Relaxed crystal structures

SnP (I4mm), relaxed in PBEsol:
{"group": "I4mm", "cell": {"a": 3.822, "c": 5.933}, "sites": [["Sn", "2a", 0, 0, 0], ["P", "2a", 0, 0, 0.4399]]}

SnP (I4/mmm), relaxed in r2SCAN:
{"group": "I4/mmm", "cell": {"a": 3.684, "c": 13.759}, "sites": [["Sn", "4e", 0, 0, 0.3473], ["P", "4e", 0, 0, 0.0783]]}

SnP (P-3m1), relaxed in r2SCAN:
{"group": "P-3m1", "cell": {"a": 4.127, "c": 6.885}, "sites": [["Sn", "2d", "1/3", "2/3", 0.333], ["P", "2c", 0, 0, 0.1584]]}
